Relaxed structures from a DFT study of O2 adsorbed on Ru/Si-terminated CsCl-type RuSi(110) precovered with 13.4 O per nm²

They can include metastable forms and reference structures, such as a clean host or a free molecule. Learned potentials proposed many of the starting structures, and made any amorphous part.

A slab (O15Ru32Si32), relaxed in rev-vdW-DF2 with the first 32 atoms held:
79
Lattice="10.1525 0 0 -3.3842 9.5719 0 0 0 22.5" pbc="T T F"
Ru 0.846 1.196 6
Si 3.384 1.196 6
Ru 5.922 1.196 6
Si 8.46 1.196 6
Si 0 3.59 6
Ru 2.538 3.59 6
Si 5.076 3.59 6
Ru 7.614 3.59 6
Ru -0.846 5.982 6
Si 1.692 5.982 6
Ru 4.23 5.982 6
Si 6.768 5.982 6
Si -1.692 8.375 6
Ru 0.846 8.375 6
Si 3.384 8.375 6
Ru 5.922 8.375 6
Si 0 0 8.072
Ru 2.538 0 8.072
Si 5.076 0 8.072
Ru 7.614 0 8.072
Ru -0.846 2.393 8.072
Si 1.692 2.393 8.072
Ru 4.23 2.393 8.072
Si 6.768 2.393 8.072
Si -1.692 4.786 8.072
Ru 0.846 4.786 8.072
Si 3.384 4.786 8.072
Ru 5.922 4.786 8.072
Ru -2.538 7.179 8.072
Si 0 7.179 8.072
Ru 2.538 7.179 8.072
Si 5.076 7.179 8.072
Ru 5.92 1.199 10.035
Ru 2.509 3.573 10.047
Ru 7.611 3.593 10.027
Ru -0.833 5.971 10.007
Ru 4.233 5.991 10.04
Ru 0.867 8.371 10.01
Ru 5.903 8.355 10.045
Ru 0.814 1.159 10.066
Si 8.444 1.238 10.105
Si -0.022 3.611 10.092
Si 1.715 6.019 10.105
Si 3.39 8.406 10.071
Si 3.439 1.265 10.213
Si 5.096 3.608 10.179
Si 6.842 6.008 10.191
Si -1.612 8.378 10.178
Ru 0.857 4.811 12.012
Ru 2.593 7.28 12.04
Ru 7.671 0.023 12.051
Ru 2.629 0.097 12.071
Ru -0.795 2.429 12.072
Ru 5.894 4.896 12.103
Ru -2.493 7.301 12.086
Ru 4.292 2.557 12.234
Si 0.352 0.336 12.596
Si 5.322 7.363 12.606
O 0.723 6.739 12.696
Si 2.004 2.764 12.9
O -0.82 4.221 13.023
O 2.592 9.034 13.033
O 7.741 1.749 13.116
O 4.306 4.405 13.335
Si 7.98 5.155 13.268
Si 4.735 0.483 13.542
O 6.219 8.745 13.48
Si 6.355 2.58 13.575
O 1.013 1.579 13.661
Si 3.089 5.478 13.771
O 4.219 6.852 13.777
O 1.941 4.144 13.907
O -1.462 6.524 14.116
O 7.012 4.034 14.175
Si 0.094 7.152 14.15
O 0.278 8.819 14.198
O 5.604 1.475 14.628
O 2.322 6.446 15.009
O 0.875 6.231 15.305

A slab (O15Ru32Si32), relaxed in rev-vdW-DF2 with the first 32 atoms held:
79
Lattice="10.1525 0 0 -3.3842 9.5719 0 0 0 22.5" pbc="T T F"
Ru 0.846 1.196 6
Si 3.384 1.196 6
Ru 5.922 1.196 6
Si 8.46 1.196 6
Si 0 3.59 6
Ru 2.538 3.59 6
Si 5.076 3.59 6
Ru 7.614 3.59 6
Ru -0.846 5.982 6
Si 1.692 5.982 6
Ru 4.23 5.982 6
Si 6.768 5.982 6
Si -1.692 8.375 6
Ru 0.846 8.375 6
Si 3.384 8.375 6
Ru 5.922 8.375 6
Si 0 0 8.072
Ru 2.538 0 8.072
Si 5.076 0 8.072
Ru 7.614 0 8.072
Ru -0.846 2.393 8.072
Si 1.692 2.393 8.072
Ru 4.23 2.393 8.072
Si 6.768 2.393 8.072
Si -1.692 4.786 8.072
Ru 0.846 4.786 8.072
Si 3.384 4.786 8.072
Ru 5.922 4.786 8.072
Ru -2.538 7.179 8.072
Si 0 7.179 8.072
Ru 2.538 7.179 8.072
Si 5.076 7.179 8.072
Ru 5.904 1.188 10.034
Ru 2.512 3.594 10.025
Ru 7.609 3.585 10.043
Ru -0.822 5.972 9.998
Ru 0.858 8.378 9.995
Ru 0.803 1.13 10.066
Si 8.408 1.203 10.109
Si 0.01 3.551 10.079
Si 1.72 6.021 10.115
Ru 4.233 5.99 10.057
Si -1.623 8.35 10.135
Ru 5.862 8.348 10.059
Si 3.347 8.387 10.106
Si 3.421 1.292 10.233
Si 5.108 3.606 10.218
Si 6.84 5.949 10.181
Ru 2.634 0.043 12.048
Ru -0.83 2.367 12.025
Ru 0.787 4.791 12.002
Ru -2.487 7.257 12.027
Ru 7.549 0.003 12.081
Ru 2.547 7.283 12.136
Ru 4.249 2.559 12.233
Ru 5.806 4.991 12.199
Si 5.257 7.367 12.256
Si 0.305 0.201 12.547
O 0.615 6.768 12.63
O -0.866 4.167 12.98
O 2.416 9.066 13.043
O 7.709 1.745 13.073
O 4.164 4.416 13.319
Si 7.955 5.122 13.263
O 6.182 8.528 13.359
Si 6.321 2.545 13.531
Si 2.64 4.978 13.485
Si 2.146 2.086 13.611
O 0.624 1.354 13.77
Si 4.491 0.53 13.871
O 1.77 3.661 14.034
O 6.939 4.028 14.125
O -1.469 6.414 14.165
Si 0.079 7.046 14.153
O 0.265 8.652 14.347
O 5.718 1.455 14.63
O 3.234 1.473 14.666
O 2.434 6.182 14.693
O 1.002 6.1 15.188

A slab (O15Ru32Si32), relaxed in rev-vdW-DF2 with the first 32 atoms held:
79
Lattice="10.1525 0 0 -3.3842 9.5719 0 0 0 22.5" pbc="T T F"
Ru 0.846 1.196 6
Si 3.384 1.196 6
Ru 5.922 1.196 6
Si 8.46 1.196 6
Si 0 3.59 6
Ru 2.538 3.59 6
Si 5.076 3.59 6
Ru 7.614 3.59 6
Ru -0.846 5.982 6
Si 1.692 5.982 6
Ru 4.23 5.982 6
Si 6.768 5.982 6
Si -1.692 8.375 6
Ru 0.846 8.375 6
Si 3.384 8.375 6
Ru 5.922 8.375 6
Si 0 0 8.072
Ru 2.538 0 8.072
Si 5.076 0 8.072
Ru 7.614 0 8.072
Ru -0.846 2.393 8.072
Si 1.692 2.393 8.072
Ru 4.23 2.393 8.072
Si 6.768 2.393 8.072
Si -1.692 4.786 8.072
Ru 0.846 4.786 8.072
Si 3.384 4.786 8.072
Ru 5.922 4.786 8.072
Ru -2.538 7.179 8.072
Si 0 7.179 8.072
Ru 2.538 7.179 8.072
Si 5.076 7.179 8.072
Ru 0.834 1.204 10.036
Ru 2.534 3.58 10.047
Ru 7.635 3.597 10.032
Ru -0.844 5.98 10.016
Ru 4.226 5.986 10.031
Ru 0.847 8.352 10.032
Ru 5.93 8.386 10.006
Si 3.375 1.161 10.108
Ru 5.933 1.188 10.052
Si 8.444 1.202 10.086
Si 0.006 3.586 10.109
Si 5.111 3.588 10.13
Si 1.682 5.974 10.11
Si 3.39 8.381 10.114
Si 6.761 5.94 10.195
Si -1.689 8.357 10.161
Ru 2.417 0.036 12.12
Ru 4.231 2.316 12.098
Ru -0.858 2.443 12.097
Ru 0.74 4.829 12.131
Ru 2.549 7.162 12.057
Ru 7.517 7.218 12.053
Ru 4.346 9.521 12.054
Ru 5.879 4.743 12.202
Si -3.363 9.57 12.857
O -0.982 4.301 13.033
O 7.713 1.699 13.052
O 2.559 1.814 13.101
O 4.142 4.061 13.056
O 0.829 6.634 13.057
O 2.696 8.909 13.077
Si -0.521 7.563 13.27
Si 4.805 0.346 13.363
Si 1.197 2.665 13.395
Si 2.846 5.005 13.359
Si 5.22 6.858 13.358
Si 6.534 2.73 13.6
Si 7.775 5.098 13.753
O 5.694 8.457 13.782
O 0.225 1.389 13.993
O 3.655 6.378 13.995
O 0.25 8.925 14.085
O 6.199 5.813 14.239
O -1.5 6.525 14.194
O 5.443 1.613 14.297
O 1.816 3.99 14.303
O 7.375 3.695 14.663

A slab (O13Ru32Si32), relaxed in rev-vdW-DF2 with the first 32 atoms held:
77
Lattice="10.1525 0 0 -3.3842 9.5719 0 0 0 22.5" pbc="T T F"
Ru 0.846 1.196 6
Si 3.384 1.196 6
Ru 5.922 1.196 6
Si 8.46 1.196 6
Si 0 3.59 6
Ru 2.538 3.59 6
Si 5.076 3.59 6
Ru 7.614 3.59 6
Ru -0.846 5.982 6
Si 1.692 5.982 6
Ru 4.23 5.982 6
Si 6.768 5.982 6
Si -1.692 8.375 6
Ru 0.846 8.375 6
Si 3.384 8.375 6
Ru 5.922 8.375 6
Si 0 0 8.072
Ru 2.538 0 8.072
Si 5.076 0 8.072
Ru 7.614 0 8.072
Ru -0.846 2.393 8.072
Si 1.692 2.393 8.072
Ru 4.23 2.393 8.072
Si 6.768 2.393 8.072
Si -1.692 4.786 8.072
Ru 0.846 4.786 8.072
Si 3.384 4.786 8.072
Ru 5.922 4.786 8.072
Ru -2.538 7.179 8.072
Si 0 7.179 8.072
Ru 2.538 7.179 8.072
Si 5.076 7.179 8.072
Ru 5.907 1.148 10.011
Ru 7.61 3.476 10.039
Ru -0.889 5.931 10.049
Ru 0.798 8.338 9.989
Ru 0.858 1.197 10.092
Si 8.51 1.249 10.131
Si -0.004 3.644 10.145
Ru 2.518 3.622 10.104
Si 5.051 3.599 10.062
Si 1.665 6.045 10.123
Ru 4.221 6.014 10.068
Si 6.795 6.233 10.104
Si 3.386 8.396 10.092
Ru 5.89 8.428 10.068
Si 3.458 1.372 10.239
Si -1.66 8.434 10.216
Ru 6.452 4.806 11.818
Ru 2.846 0.062 12.027
Ru 7.652 0.158 12.108
Ru -0.755 2.524 12.148
Ru 0.895 4.967 12.118
Ru -2.44 7.328 12.125
Ru 2.524 7.371 12.108
Ru 4.566 2.604 12.193
Si 0.711 0.705 12.657
Si 5.564 7.898 12.747
Si 2.364 3.131 12.884
O 4.878 4.504 13.057
O 0.85 6.75 13.106
O 2.62 9.101 13.124
O -0.7 4.254 13.21
Si 3.72 5.668 13.159
O 7.863 1.756 13.285
O 6.69 9.026 13.527
Si 4.829 0.656 13.629
O 1.343 1.992 13.641
Si 8.023 5.074 13.553
Si 6.491 2.598 13.818
O 2.548 4.589 13.834
O 4.692 6.914 13.827
O 0.205 9.108 14.048
O -1.552 6.572 14.105
O 7.202 3.945 14.538
Si 0.043 7.335 14.508
O 5.707 1.49 14.825
